Relaxed structures: Pnma SnS(100) on Pnnm InS(010)

4 cells of SnS(100) on 4 of InS(010), with [021] along [100]; the film is strained by +2.9% and −1.6% in the plane and −0.4% along its normal. The learned potential PET-MAD placed the film on the substrate, for up to three pairs of terminations. DFT then relaxed up to 6 Å on each side of the interface, with the rest of the substrate held and the rest of the film rigid, and the same atoms of each slab alone.

The interface (40 In, 72 S and 32 Sn atoms), relaxed in r2SCAN+rVV10:
144
Lattice="0 8.9754 0 -7.9088 -4.4877 0 0 0 61.44" pbc="T T F"
S -5.947 -2.648 6.541
S -5.947 1.839 6.541
S -1.993 1.839 6.541
S -1.993 6.327 6.541
In -3.974 0.786 7.525
In -0.019 0.785 7.525
In -3.974 5.273 7.525
In -0.019 5.273 7.525
In -7.908 -0.563 9.952
In -3.953 -0.563 9.952
In -7.908 3.924 9.952
In -3.953 3.924 9.952
S -5.932 -2.159 10.288
S -5.932 2.329 10.288
S -1.977 2.329 10.288
S -1.977 6.816 10.288
S -3.954 0.085 12.385
S 0 0.085 12.385
S -3.954 4.572 12.385
S 0 4.572 12.385
In -5.932 -2.804 12.745
In -5.932 1.684 12.745
In -1.977 1.684 12.745
In -1.977 6.171 12.745
In -5.932 -1.684 15.296
In -5.932 2.804 15.296
In -1.977 2.804 15.296
In -1.977 7.292 15.296
S -3.954 -0.085 15.656
S -3.954 4.403 15.656
S 0 4.403 15.656
S 0 8.891 15.656
S -5.932 -2.328 17.735
S -5.932 2.159 17.735
S -1.977 2.159 17.735
S -1.977 6.647 17.735
In -3.954 0.56 18.095
In 0 0.56 18.095
In -3.954 5.048 18.095
In 0 5.048 18.095
In -3.954 -0.56 20.645
In -3.954 3.928 20.645
In 0 3.928 20.645
In 0 8.415 20.645
S -5.932 -2.159 21.006
S -5.932 2.328 21.006
S -1.977 2.328 21.006
S -1.977 6.816 21.006
S -3.954 0.085 23.085
S 0 0.085 23.085
S -3.954 4.572 23.085
S 0 4.572 23.085
In -5.932 -2.804 23.445
In -5.932 1.684 23.445
In -1.977 1.684 23.445
In -1.977 6.171 23.445
In -5.932 -1.684 25.995
In -5.932 2.804 25.995
In -1.977 2.804 25.995
In -1.977 7.292 25.995
S -3.954 -0.085 26.356
S -3.954 4.403 26.356
S 0 4.403 26.356
S 0 8.891 26.356
S -5.936 -2.334 28.438
S -1.985 6.646 28.448
S -5.937 2.167 28.455
S -1.977 2.16 28.452
In -0.002 0.545 28.802
In -3.958 0.573 28.788
In -3.962 5.039 28.793
In -0.004 5.057 28.79
In -3.949 -0.892 31.139
In -0.029 3.618 31.157
In -3.99 3.662 31.203
In -0.016 8.169 31.24
S -5.942 -1.997 32.057
S -1.993 7.037 32.149
S -5.951 2.618 32.22
S -2.005 2.631 32.207
Sn -7.87 4.084 35.195
Sn -5.978 -1.494 35.339
Sn -3.887 1.824 35.258
Sn -2.001 5.177 35.263
S -3.427 -0.748 35.58
S -7.42 1.523 35.567
S -5.409 4.905 35.585
S -1.412 2.622 35.682
S -0.453 -0.174 37.758
S -4.436 2.076 37.8
S -2.449 5.434 37.825
S -6.386 -1.276 37.926
Sn -2.944 -0.979 38.149
Sn -6.932 1.288 38.162
Sn -0.964 2.374 38.231
Sn -4.948 4.635 38.157
Sn -4.983 -2.059 40.781
Sn -3.005 1.306 40.781
Sn -6.96 3.55 40.781
Sn -1.028 4.672 40.781
S -7.469 -2.875 41.133
S -5.492 0.49 41.133
S -3.515 3.856 41.133
S -1.538 7.222 41.133
S -4.503 -2.314 43.37
S -2.526 1.052 43.37
S -6.48 3.296 43.37
S -0.549 4.418 43.37
Sn -5.974 0.747 43.724
Sn -0.043 1.869 43.724
Sn -3.997 4.113 43.724
Sn -2.02 7.479 43.724
Sn -5.922 -1.519 46.34
Sn -3.945 1.847 46.34
Sn -7.899 4.091 46.34
Sn -1.968 5.213 46.34
S -3.436 -0.698 46.696
S -7.391 1.546 46.696
S -1.459 2.668 46.696
S -5.413 4.912 46.696
S -6.402 -1.259 48.928
S -0.47 -0.137 48.928
S -4.424 2.107 48.928
S -2.447 5.473 48.928
Sn -2.956 -0.958 49.284
Sn -6.911 1.285 49.284
Sn -0.979 2.407 49.284
Sn -4.933 4.651 49.284
Sn -4.947 -2.067 51.934
Sn -2.97 1.299 51.934
Sn -6.924 3.543 51.934
Sn -0.993 4.665 51.934
S -7.437 -2.872 52.286
S -5.46 0.494 52.286
S -3.483 3.86 52.286
S -1.505 7.225 52.286
S -4.46 -2.318 54.48
S -2.483 1.048 54.48
S -6.437 3.292 54.48
S -0.505 4.414 54.48
Sn -7.901 -2.632 54.848
Sn -5.924 0.734 54.848
Sn -3.947 4.099 54.848
Sn -1.97 7.465 54.848

The strained slab of Pnma SnS(100) alone (32 S and 32 Sn atoms), relaxed in r2SCAN+rVV10:
64
Lattice="0 8.9754 0 -7.9088 -4.4877 0 0 0 33.6" pbc="T T F"
Sn -5.955 -1.53 7.009
Sn -3.979 1.836 7.009
Sn -2.001 5.202 7.009
Sn -0.024 8.567 7.01
S -3.467 -0.725 7.369
S -7.422 1.519 7.369
S -1.491 2.64 7.369
S -5.445 4.884 7.368
S -6.422 -1.289 9.561
S -0.491 -0.167 9.561
S -4.445 2.077 9.561
S -2.468 5.442 9.561
Sn -2.982 -0.975 9.927
Sn -6.936 1.27 9.927
Sn -1.005 2.391 9.927
Sn -4.96 4.635 9.927
Sn -4.978 -2.07 12.555
Sn -3.001 1.296 12.555
Sn -6.955 3.54 12.555
Sn -1.024 4.662 12.555
S -7.465 -2.886 12.907
S -5.488 0.48 12.907
S -3.51 3.845 12.907
S -1.533 7.211 12.907
S -4.499 -2.324 15.144
S -2.521 1.042 15.144
S -6.476 3.285 15.144
S -0.544 4.407 15.144
Sn -5.97 0.737 15.498
Sn -0.038 1.859 15.498
Sn -3.992 4.103 15.498
Sn -2.015 7.468 15.498
Sn -5.917 -1.529 18.114
Sn -3.94 1.836 18.114
Sn -7.895 4.08 18.114
Sn -1.963 5.202 18.114
S -3.432 -0.708 18.47
S -7.386 1.535 18.47
S -1.454 2.657 18.47
S -5.409 4.901 18.47
S -6.397 -1.269 20.701
S -0.465 -0.147 20.701
S -4.42 2.096 20.701
S -2.442 5.462 20.701
Sn -2.952 -0.969 21.058
Sn -6.906 1.275 21.058
Sn -0.974 2.397 21.058
Sn -4.929 4.641 21.058
Sn -4.942 -2.078 23.708
Sn -2.965 1.288 23.708
Sn -6.92 3.532 23.708
Sn -0.988 4.654 23.708
S -7.432 -2.883 24.06
S -5.455 0.483 24.06
S -3.478 3.849 24.06
S -1.501 7.215 24.06
S -4.455 -2.329 26.254
S -2.478 1.037 26.254
S -6.432 3.281 26.254
S -0.501 4.403 26.254
Sn -7.897 -2.643 26.622
Sn -5.92 0.723 26.622
Sn -3.942 4.089 26.622
Sn -1.965 7.455 26.622
